Relaxed structures: Fdd2 PtF4(010) on P42/mnm TiO2(101)

2 cells of PtF4(010) on 2 of TiO2(101), with [001] along [10-1]; the film is strained by −0.7% and −1.4% in the plane and +1.7% along its normal. The learned potential PET-MAD placed the film on the substrate, for up to three pairs of terminations. DFT then relaxed up to 6 Å on each side of the interface, with the rest of the substrate held and the rest of the film rigid, and the same atoms of each slab alone.

The interface (64 F, 64 O, 16 Pt and 32 Ti atoms), relaxed in r2SCAN+rVV10:
176
Lattice="0 5.4581 0 -9.175 0 0 0 0 53.76" pbc="T T F"
O -8.214 1.795 7.333
O -3.626 1.795 7.333
O -7.845 4.523 7.334
O -3.257 4.523 7.334
Ti -8.947 0.342 8.138
Ti -4.359 0.342 8.138
Ti -7.109 3.07 8.138
Ti -2.522 3.07 8.138
O -5.978 1.435 8.778
O -1.391 1.435 8.778
O -5.492 4.165 8.779
O -0.904 4.165 8.779
O -8.252 0.213 9.81
O -3.664 0.213 9.81
O -7.805 2.943 9.811
O -3.218 2.943 9.811
Ti -6.774 1.361 10.491
Ti -2.187 1.361 10.491
Ti -4.694 4.089 10.488
Ti -0.107 4.089 10.488
O -5.501 2.569 11.279
O -0.913 2.569 11.279
O -5.969 5.298 11.28
O -1.381 5.298 11.28
O -7.771 1.347 12.248
O -3.183 1.347 12.248
O -8.284 4.076 12.25
O -3.697 4.076 12.25
Ti -4.588 2.554 13.016
Ti 0 2.554 13.016
Ti -6.881 5.283 13.016
Ti -2.294 5.283 13.016
O -5.485 0.998 13.773
O -0.898 0.998 13.773
O -5.983 3.727 13.773
O -1.396 3.727 13.773
O -8.277 2.507 14.746
O -3.689 2.507 14.746
O -7.779 5.237 14.746
O -3.192 5.237 14.746
Ti -4.588 0.952 15.502
Ti 0 0.952 15.502
Ti -6.881 3.681 15.502
Ti -2.294 3.681 15.502
O -5.983 2.125 16.258
O -1.396 2.125 16.258
O -5.485 4.854 16.258
O -0.898 4.854 16.258
O -8.277 0.905 17.231
O -3.689 0.905 17.231
O -7.779 3.634 17.231
O -3.192 3.634 17.231
Ti -6.881 2.078 17.988
Ti -2.294 2.078 17.988
Ti -4.588 4.807 17.988
Ti 0 4.807 17.988
O -5.983 0.522 18.744
O -1.396 0.522 18.744
O -5.485 3.251 18.744
O -0.898 3.251 18.744
O -7.779 2.032 19.717
O -3.192 2.032 19.717
O -8.277 4.761 19.717
O -3.689 4.761 19.717
Ti -6.881 0.476 20.473
Ti -2.294 0.476 20.473
Ti -4.588 3.205 20.473
Ti 0 3.205 20.473
O -5.466 1.653 21.213
O -0.899 1.67 21.239
O -5.982 4.386 21.245
O -1.366 4.405 21.246
O -7.8 0.424 22.19
O -3.191 0.422 22.189
O -8.27 3.176 22.197
O -3.673 3.167 22.202
Ti -4.568 1.608 22.945
Ti -2.3 4.295 22.938
Ti -9.139 1.694 23.003
Ti -6.923 4.369 22.978
O -6.024 2.738 23.645
O -5.501 0.079 23.691
O -1.335 2.841 23.729
O -0.95 0.116 23.811
O -8.225 1.515 24.648
O -3.599 1.572 24.618
O -7.835 4.296 24.704
O -3.122 4.341 24.668
Ti -6.733 2.624 25.429
Ti -4.595 5.317 25.351
Ti -0.049 5.407 25.363
Ti -2.352 2.674 25.492
O -5.478 3.897 25.837
O -5.881 1.258 26.309
O -0.938 4.094 26.325
O -1.125 1.509 26.452
F -3.376 2.935 26.9
F -7.954 2.581 27.01
F -3.842 0.124 27.143
F -6.917 4.742 27.532
Pt -0.514 2.822 27.84
Pt -5.525 0.426 28.165
F -4.425 1.898 28.965
F -2.11 3.086 29.011
F -9.109 4.376 29.039
F -0.03 1.565 29.157
F -2.267 0.404 29.459
F -6.938 0.674 29.474
F -6.824 3.128 29.586
F -4.89 4.818 29.582
Pt -3.069 1.831 30.377
Pt -7.748 4.512 30.453
F -8.698 0.59 31.334
F -4.042 3.353 31.34
F -8.707 3.225 31.408
F -4.046 0.737 31.526
F -1.766 1.99 31.851
F -6.44 4.72 31.921
F -6.407 2.01 32.043
F -1.798 4.741 32.006
Pt -0.722 0.56 32.86
Pt -5.31 3.289 32.86
F -8.751 2.023 33.697
F -4.249 1.984 33.705
F -8.836 4.713 33.705
F -4.163 4.752 33.697
F -6.544 0.617 34.443
F -1.957 3.346 34.443
F -1.867 0.657 34.458
F -6.455 3.386 34.458
Pt -7.601 1.924 35.293
Pt -3.014 4.653 35.293
F -4.178 0.641 36.13
F -8.765 3.37 36.13
F -8.64 0.621 36.156
F -4.053 3.35 36.156
F -6.469 2.014 36.901
F -1.759 1.985 36.875
F -6.347 4.714 36.875
F -1.882 4.742 36.901
Pt -5.31 0.56 37.737
Pt -0.722 3.289 37.737
F -8.836 1.984 38.583
F -4.163 2.023 38.575
F -4.249 4.713 38.583
F -8.751 4.752 38.575
F -1.957 0.617 39.32
F -6.455 0.657 39.335
F -6.544 3.346 39.32
F -1.867 3.386 39.335
Pt -3.014 1.924 40.17
Pt -7.601 4.653 40.17
F -4.092 0.65 40.998
F -8.679 3.379 40.998
F -8.668 0.602 41.195
F -4.08 3.331 41.195
F -1.816 2.006 41.707
F -6.403 4.735 41.707
F -6.401 1.976 42.218
F -1.813 4.705 42.218
Pt -0.749 0.713 42.738
Pt -5.337 3.442 42.738
F -8.808 2.311 43.216
F -4.22 5.04 43.216
F -4.311 2.417 43.993
F -8.899 5.146 43.993
F -1.906 1.163 44.23
F -6.493 3.892 44.23
Pt -3.724 0.559 44.925
Pt -8.312 3.288 44.925
F -7.491 1.73 45.57
F -2.904 4.459 45.57
F -5.33 0.107 45.736
F -0.743 2.836 45.736
F -3.247 1.581 46.412
F -7.834 4.31 46.412

The strained slab of Fdd2 PtF4(010) alone (64 F and 16 Pt atoms), relaxed in r2SCAN+rVV10:
80
Lattice="0 5.4581 0 -9.175 0 0 0 0 33.6" pbc="T T F"
F -5.621 3.143 7.131
F -1.116 0.406 7.159
F -5.758 0.449 7.553
F -1.162 3.156 7.556
F -7.867 2.047 8.181
F -3.302 4.674 8.242
Pt -6.039 1.997 8.544
Pt -1.466 4.689 8.565
F -3.991 2.002 8.933
F -8.586 4.783 8.923
F -6.163 3.656 9.737
F -1.604 0.864 9.789
F -6.451 0.839 10.144
F -1.807 3.488 10.15
Pt -2.987 1.963 10.613
Pt -7.561 4.716 10.591
F -4.05 0.509 11.194
F -8.587 3.229 11.154
F -8.785 0.58 11.478
F -4.197 3.312 11.476
F -6.44 2.04 12.308
F -1.897 2.008 12.273
F -6.471 4.742 12.253
F -1.852 4.772 12.299
Pt -0.731 0.577 13.101
Pt -5.319 3.306 13.101
F -8.76 2.039 13.939
F -4.258 2.001 13.947
F -8.846 4.73 13.947
F -4.172 4.768 13.939
F -6.553 0.633 14.685
F -1.876 0.673 14.7
F -6.464 3.403 14.7
F -1.966 3.362 14.685
Pt -7.61 1.94 15.535
Pt -3.023 4.669 15.535
F -8.649 0.637 16.398
F -4.187 0.658 16.372
F -8.775 3.387 16.372
F -4.062 3.366 16.398
F -6.479 2.03 17.143
F -1.768 2.001 17.117
F -6.356 4.73 17.117
F -1.891 4.759 17.143
Pt -5.319 0.577 17.979
Pt -0.731 3.306 17.979
F -8.846 2.001 18.825
F -4.172 2.039 18.817
F -4.258 4.73 18.825
F -8.76 4.768 18.817
F -1.966 0.633 19.562
F -6.464 0.673 19.577
F -6.553 3.362 19.562
F -1.876 3.403 19.577
Pt -3.023 1.94 20.412
Pt -7.61 4.669 20.412
F -4.101 0.666 21.24
F -8.688 3.396 21.24
F -8.677 0.618 21.437
F -4.089 3.348 21.437
F -1.825 2.022 21.949
F -6.412 4.751 21.949
F -6.41 1.992 22.459
F -1.822 4.721 22.459
Pt -0.759 0.73 22.98
Pt -5.346 3.459 22.98
F -8.817 2.327 23.457
F -4.229 5.056 23.457
F -4.321 2.433 24.235
F -8.908 5.162 24.235
F -1.915 1.179 24.472
F -6.503 3.908 24.472
Pt -3.734 0.576 25.166
Pt -8.321 3.305 25.166
F -7.5 1.746 25.811
F -2.913 4.475 25.811
F -5.339 0.124 25.978
F -0.752 2.853 25.978
F -3.256 1.598 26.654
F -7.843 4.327 26.654
